Relaxed structures from a DFT study of the gas-phase abstraction RhH(CO)4 + OH → Rh(CO)4 + H2O

They can include metastable forms and fragments. Learned potentials proposed many of the starting structures.

The reactants' complex (4 C, 2 H, 5 O and 1 Rh atoms, doublet), relaxed in ωB97X-D3(BJ):
12
pbc="F F F"
Rh 0.208 -0.172 0.181
C -1.485 -1.161 -0.265
O -2.426 -1.754 -0.482
C 0.719 0.165 -1.751
O 0.953 0.386 -2.833
C 1.571 -1.52 0.7
O 2.325 -2.268 1.099
C 0.87 1.553 0.875
O 1.272 2.521 1.308
H -0.336 -0.322 1.645
O -1.63 1.129 -0.648
H -2.041 1.442 0.172
